Relaxed surfaces of PNO (R32)

Miller indices refer to the conventional cell with roughly a = 7.8 Å, c = 7.4 Å. A slab's termination, or an adsorbate's site, needn't be the most stable one. Unless it was free, the lattice is the bulk crystal's, which may come from another functional.

A (10-11) slab (18 N, 18 O and 18 P atoms), relaxed in r2SCAN with the first 20 atoms held:
54
Lattice="6.6034 0 0 0 7.7931 0 0 0 28.4596" pbc="T T F"
O 5.955 1.343 11.76
O 2.653 5.24 11.76
P 6.24 0.791 13.226
N 2.924 3.117 13.242
P 2.939 4.688 13.226
N 6.226 7.014 13.242
O 1.146 1.277 13.378
O 4.448 5.173 13.378
N 5.306 1.558 14.23
P 2.005 2.314 14.23
N 2.005 5.455 14.23
P 5.306 6.21 14.23
O 2.863 1.277 15.081
O 6.165 5.173 15.081
P 4.372 0.791 15.233
N 1.085 3.117 15.218
P 1.071 4.688 15.233
N 4.387 7.014 15.218
O 4.658 1.343 16.7
O 1.356 5.24 16.7
O 3.932 5.421 6.77
P 4.39 4.927 8.058
O 2.697 1.508 8.204
N 4.607 3.305 8.209
O 5.99 5.424 8.218
N 1.354 7.073 8.342
P 1.439 0.774 8.674
P 3.719 2.488 9.151
P 0.28 6.182 9.197
N 3.672 5.525 9.395
N 0.41 1.622 9.46
O 4.473 1.217 9.808
O 1.118 5.054 9.916
P 2.675 4.71 10.248
P 5.91 0.77 10.283
N 2.8 3.126 10.255
N 6.078 7.02 10.271
P 4.636 0.814 18.212
N 1.233 3.123 18.188
P 1.401 4.666 18.176
N 4.511 7.022 18.205
O 6.194 1.158 18.544
O 2.838 5.113 18.651
N 0.297 5.519 18.999
N 3.639 1.628 19.064
P 0.428 2.285 19.263
P 3.592 6.384 19.309
P 5.872 4.671 19.786
N 5.958 3.176 20.118
O 1.321 1.527 20.241
O 4.614 5.404 20.255
N 2.704 7.202 20.25
P 2.921 1.031 20.402
O 3.379 1.525 21.69

A (10-11) slab (9 N, 9 O and 9 P atoms), relaxed in r2SCAN with the first 9 atoms held:
27
Lattice="5.1073 0 0 -0.8384 5.038 0 0 0 26.993" pbc="T T F"
P 4.269 0.235 11.76
N -0.488 4.246 11.775
O -0.233 1.7 11.912
N 3.08 0.018 12.763
P -0.469 3.025 12.763
O 0.877 3.01 13.615
N 3.43 2.843 13.751
P 2.223 3.848 13.767
O 1.986 4.422 15.233
O 0.585 3.04 6.712
N 1.369 0.572 6.778
P 0.066 1.507 6.76
P 0.552 4.308 7.683
N 4.125 1.346 7.956
O 1.989 4.14 8.359
P 4.08 0.001 8.799
N -0.569 4.152 8.774
O 3.654 0.355 10.276
N 3.713 3.166 16.71
P 2.551 4.22 16.727
O 4.021 0.63 16.928
P 3.743 1.975 17.748
N 1.303 3.967 17.651
N 2.438 1.745 18.628
O -0.09 2.035 18.653
P 1.299 2.873 18.84
O 1.325 3.448 20.202

A (11-20) slab (18 N, 18 O and 18 P atoms), relaxed in r2SCAN with the first 20 atoms held:
54
Lattice="5.1073 0 0 1.7536 12.7738 0 0 0 25.3297" pbc="T T F"
P 4.269 3.193 10.717
P 2.592 9.58 10.717
N 0.351 2.555 11.52
N 3.08 3.832 11.52
N 3.781 8.942 11.52
N 1.403 10.219 11.52
P 0.369 2.545 13.091
P 3.061 3.842 13.091
P 3.8 8.932 13.091
P 6.492 10.229 13.091
O 0.606 1.046 13.576
O 1.715 3.193 13.643
O 2.825 5.341 13.576
O 4.036 7.433 13.576
O 5.146 9.58 13.643
O 6.255 11.727 13.576
N 4.269 3.193 13.858
N 2.592 9.58 13.858
P 0 0 14.613
P 3.43 6.387 14.613
P 0.002 0.001 6.668
N 3.966 0.712 7.559
N 2.898 12.063 7.559
N 5.398 6.094 7.877
N 1.468 6.677 7.877
P 3.913 0.668 9.142
P 2.952 12.105 9.142
P 4.802 5.792 9.416
P 2.063 6.981 9.416
O 4.86 4.247 9.628
O 2 8.526 9.629
O 3.674 2.163 9.656
O 3.186 10.61 9.654
O 4.31 12.771 9.65
N 3.434 6.39 9.777
N 0.003 0.002 9.909
O 0.88 6.384 10.335
N 3.766 0.642 15.2
N 4.739 5.718 15.215
N 2.335 6.959 15.537
N 2.817 12.243 15.588
P 3.661 1.047 16.693
P 4.855 5.378 16.747
O 5.366 3.842 16.89
P 2.406 6.718 17.141
O 3.311 2.522 17.151
P 2.818 12.499 17.181
N 5.146 1.141 17.422
O 2.573 0.239 17.49
N 3.481 5.548 17.547
O 0.926 6.113 17.484
P 4.77 2.799 18.008
O 2.608 7.91 17.987
O 2.428 11.45 18.096

A (01-12) slab (12 N, 12 O and 12 P atoms), relaxed in r2SCAN with the first 16 atoms held:
36
Lattice="5.1073 0 0 0 7.7931 0 0 0 25.313" pbc="T T F"
N 1.189 0.779 10.421
P 1.208 7.002 10.411
P 0 1.583 11.06
N 0 6.235 11.06
O 2.554 6.45 11.06
N 3.918 0.779 11.698
P 3.9 7.002 11.708
O 0.606 2.62 12.106
O 3.663 6.516 13.207
P 0.369 3.105 13.605
N 0.351 4.676 13.615
N 4.269 2.338 14.253
O 1.715 2.553 14.253
P 4.269 5.479 14.253
P 3.061 3.105 14.902
N 3.08 4.676 14.892
O 0.312 6.482 6.666
N 2.205 4.771 7.349
P 2.22 3.277 7.627
O 3.6 2.551 7.671
P 0.819 5.655 7.746
N 1.048 2.31 7.97
P 4.888 3.139 8.53
N 4.911 4.666 8.53
O 1.464 6.553 8.929
O 4.488 2.585 9.96
O 4.888 6.481 15.353
O 2.805 2.656 16.384
N 4.465 0.769 16.783
P 4.488 7.035 16.783
N 3.221 6.207 17.343
P 3.449 1.759 17.567
O 0.669 6.447 17.642
P 2.048 7.173 17.686
N 2.064 0.874 17.964
O 3.957 2.585 18.647

A (21-31) slab (15 N, 15 O and 15 P atoms), relaxed in r2SCAN with the first 22 atoms held:
45
Lattice="5.1073 0 0 -2.5153 10.3424 0 0 0 27.5298" pbc="T T F"
N -0.488 5.618 11.085
N 2.592 9.755 11.085
O 3.663 1.508 11.633
N 2.241 6.801 11.566
O -0.233 3.446 12.421
P -0.469 5.017 12.536
P 4.269 2.086 12.987
P 2.223 6.219 13.025
O 0.877 5.41 13.292
N 0.351 1.192 13.491
N 3.43 5.329 13.491
N 3.08 2.375 13.972
O 1.986 7.424 14.039
O -1.91 9.363 14.827
P 0.369 0.591 14.942
P 3.061 1.793 15.431
P 2.592 8.003 15.394
O 1.715 0.984 15.698
N 4.269 0.903 15.897
N -1.326 7.108 15.897
O 2.825 2.998 16.445
N 1.403 8.292 16.379
O 0.009 1.133 6.787
P 0.007 0.587 8.127
N -1.362 9.974 8.641
N 3.955 0.93 9.152
O 2.801 5.812 9.25
O -1.051 7.859 10.067
P -1.318 9.401 10.115
P 3.373 6.439 10.461
P 3.908 0.302 10.598
O 0.029 9.872 10.846
O -1.048 4.941 17.275
P -1.313 6.518 17.354
P 3.473 3.554 17.775
P 1.382 7.72 17.85
O -0.012 6.972 18.164
N -0.499 2.664 18.331
N 2.55 6.747 18.312
N 2.203 3.802 18.747
O 0.071 0.492 19.68
P 4.655 1.854 19.701
P 2.139 2.883 19.997
N 3.301 2.085 20.626
O 0.746 2.759 20.621
